Relaxed structures: Fm-3m Th(111) on Fddd TiSi2(001)

13 cells of Th(111) on 7 of TiSi2(001), with [13-4] along [1-30]; the film is strained by −1.3% and −1.8% in the plane and +1.1% along its normal. The learned potential PET-MAD placed the film on the substrate, for up to three pairs of terminations. DFT then relaxed up to 6 Å on each side of the interface, with the rest of the substrate held and the rest of the film rigid, and the same atoms of each slab alone.

The interface (Si84Th52Ti42), relaxed in r2SCAN+rVV10:
178
Lattice="9.4713 8.2623 0 -11.912 4.1312 0 0 0 35.84" pbc="T T F"
Ti -7.16 4.13 7.042
Ti -2.403 4.13 7.042
Ti 2.353 4.13 7.042
Ti -4.802 8.261 7.042
Ti -0.046 8.261 7.042
Ti 4.711 8.261 7.042
Ti 9.467 8.261 7.042
Si -2.375 1.488 7.064
Si -4.78 2.642 7.066
Si -0.024 2.642 7.066
Si -9.531 5.619 7.064
Si -4.774 5.619 7.064
Si -0.018 5.619 7.064
Si 4.739 5.619 7.064
Si -7.179 6.773 7.066
Si -2.423 6.773 7.066
Si 2.334 6.773 7.066
Si 7.09 6.773 7.066
Si -2.417 9.75 7.064
Si 2.34 9.75 7.064
Si -0.066 10.904 7.066
Ti -9.535 4.131 9.145
Ti -4.778 4.131 9.145
Ti -0.022 4.131 9.145
Ti 4.735 4.131 9.145
Ti -2.421 8.262 9.145
Ti 2.336 8.262 9.145
Ti 7.092 8.262 9.145
Si 0.021 1.376 9.173
Si -7.179 2.752 9.172
Si -2.422 2.752 9.172
Si 2.334 2.752 9.172
Si -7.135 5.507 9.173
Si -2.378 5.507 9.173
Si 2.378 5.507 9.173
Si -4.821 6.883 9.172
Si -0.065 6.883 9.172
Si 4.692 6.883 9.172
Si -4.777 9.638 9.173
Si -0.021 9.638 9.173
Si 4.736 9.638 9.173
Si -2.464 11.014 9.172
Ti -5.957 2.065 11.28
Ti -1.2 2.065 11.28
Si -8.318 3.47 11.278
Si -3.562 3.47 11.278
Si 1.195 3.47 11.278
Si -10.754 4.792 11.278
Si -5.998 4.792 11.278
Si -1.241 4.792 11.278
Si 3.516 4.792 11.278
Ti -8.356 6.197 11.28
Ti -3.599 6.196 11.28
Ti 1.157 6.196 11.28
Ti 5.914 6.197 11.28
Si -5.961 7.601 11.278
Si -1.204 7.601 11.278
Si 3.552 7.601 11.278
Si 8.309 7.601 11.278
Si -3.64 8.923 11.278
Si 1.116 8.923 11.278
Si 5.873 8.923 11.278
Ti -1.242 10.328 11.28
Si -1.214 0.662 13.377
Ti -3.59 2.066 13.369
Ti 1.175 2.062 13.398
Si -5.918 3.458 13.375
Si -1.16 3.455 13.397
Si 3.551 3.48 13.407
Si -8.392 4.817 13.396
Si -3.637 4.805 13.389
Si 1.128 4.801 13.447
Ti -5.976 6.195 13.384
Ti -1.233 6.195 13.416
Ti 3.538 6.196 13.395
Si -3.578 7.602 13.444
Si 1.179 7.59 13.414
Si 5.932 7.589 13.397
Si -5.995 8.912 13.412
Si -1.267 8.925 13.408
Si 3.475 8.928 13.402
Ti -3.618 10.327 13.386
Ti 1.146 10.331 13.399
Si -1.204 11.713 13.416
Si -2.362 1.39 15.442
Ti -7.165 4.077 15.444
Ti 0.002 0.025 15.506
Si -4.788 2.733 15.523
Ti -2.386 4.169 15.47
Si 4.761 5.507 15.503
Si -7.179 6.919 15.468
Si 7.086 6.858 15.527
Ti 4.724 8.294 15.512
Si -2.424 9.632 15.525
Si -0.03 2.718 15.556
Ti 2.357 4.14 15.63
Si -9.518 5.542 15.562
Si -4.766 5.511 15.554
Si -0.002 5.562 15.59
Si -2.457 6.831 15.6
Si 2.335 6.885 15.551
Ti -0.05 8.248 15.552
Si 2.366 9.696 15.557
Si -0.087 10.962 15.559
Ti -4.803 8.252 15.657
Si -7.172 5.527 17.381
Si -2.387 2.754 17.452
Si 4.62 6.765 17.507
Ti 0.055 4.04 17.649
Ti 7.101 8.292 17.556
Ti 2.418 8.364 17.644
Si -2.351 10.962 17.556
Ti -4.793 4.064 17.661
Ti -9.591 4.166 17.661
Ti -7.107 8.263 17.657
Ti -2.564 8.261 17.677
Si -0.088 1.31 17.8
Si -7.271 2.917 17.815
Si -2.302 5.437 17.771
Si 2.191 5.694 17.799
Si -0.093 6.919 17.842
Si -0.054 9.494 17.763
Si 4.874 9.646 17.813
Si 2.538 2.709 17.884
Si -4.912 6.66 17.892
Si -4.788 9.884 17.859
Th -7.236 5.578 20.139
Th -2.261 2.028 20.159
Th 5.289 7.378 20.191
Th -0.321 4.976 20.332
Th 1.744 7.709 20.348
Th 0.248 10.896 20.282
Th -3.221 11.25 20.262
Th 1.211 1.789 20.423
Th -5.745 2.327 20.366
Th 3.234 4.603 20.357
Th -3.735 5.283 20.374
Th -1.672 8.086 20.432
Th -5.178 8.382 20.433
Th 1.579 5.716 23.25
Th 7.053 8.282 23.226
Th -0.44 2.871 23.285
Th -3.876 3.182 23.293
Th -7.376 3.533 23.265
Th -10.851 3.833 23.293
Th 5.05 5.449 23.291
Th -1.896 6.043 23.294
Th -5.395 6.345 23.269
Th -8.804 6.674 23.277
Th 3.59 8.581 23.251
Th 0.118 8.954 23.29
Th -3.368 9.269 23.293
Th -0.579 0.849 26.162
Th 1.419 3.709 26.162
Th -2.058 4.026 26.162
Th -5.536 4.344 26.162
Th -9.014 4.662 26.162
Th 6.894 6.251 26.162
Th 3.417 6.569 26.162
Th -0.061 6.886 26.162
Th -3.538 7.204 26.162
Th -7.016 7.522 26.162
Th 5.415 9.429 26.162
Th 1.937 9.746 26.162
Th -1.54 10.064 26.162
Th 1.256 1.732 28.917
Th -2.221 2.05 28.917
Th -5.699 2.368 28.917
Th 3.254 4.592 28.917
Th -0.223 4.91 28.917
Th -3.701 5.228 28.917
Th -7.178 5.546 28.917
Th 5.252 7.452 28.917
Th 1.774 7.77 28.917
Th -1.703 8.088 28.917
Th -5.181 8.406 28.917
Th 0.295 10.948 28.917
Th -3.183 11.266 28.917

The strained slab of Fm-3m Th(111) alone (Th52), relaxed in r2SCAN+rVV10:
52
Lattice="9.4713 8.2623 0 -11.912 4.1312 0 0 0 21.6" pbc="T T F"
Th 1.028 1.93 6.507
Th -2.451 2.248 6.507
Th -5.928 2.566 6.506
Th 3.025 4.791 6.506
Th -0.452 5.109 6.506
Th -3.929 5.426 6.507
Th -7.407 5.744 6.507
Th 5.023 7.65 6.507
Th 1.546 7.968 6.507
Th -1.932 8.286 6.508
Th -5.409 8.604 6.507
Th 0.066 11.147 6.507
Th -3.41 11.463 6.507
Th 2.884 2.742 9.373
Th -0.594 3.06 9.373
Th -4.071 3.378 9.374
Th -7.549 3.696 9.374
Th -11.026 4.013 9.375
Th 4.881 5.602 9.374
Th 1.404 5.92 9.374
Th -2.073 6.238 9.374
Th -5.551 6.556 9.373
Th 6.88 8.463 9.373
Th 3.402 8.78 9.374
Th -0.075 9.098 9.374
Th -3.553 9.416 9.375
Th -0.721 1.055 12.247
Th 1.277 3.915 12.247
Th -2.2 4.232 12.247
Th -5.678 4.55 12.247
Th -9.155 4.868 12.247
Th 6.753 6.457 12.247
Th 3.275 6.775 12.247
Th -0.202 7.092 12.247
Th -3.68 7.41 12.247
Th -7.157 7.728 12.247
Th 5.273 9.635 12.247
Th 1.796 9.953 12.247
Th -1.682 10.27 12.247
Th 1.114 1.938 15.002
Th -2.363 2.256 15.002
Th -5.841 2.574 15.002
Th 3.112 4.798 15.002
Th -0.365 5.116 15.002
Th -3.843 5.434 15.002
Th -7.32 5.752 15.002
Th 5.11 7.658 15.002
Th 1.632 7.976 15.002
Th -1.845 8.294 15.002
Th -5.322 8.612 15.002
Th 0.153 11.154 15.002
Th -3.324 11.472 15.002
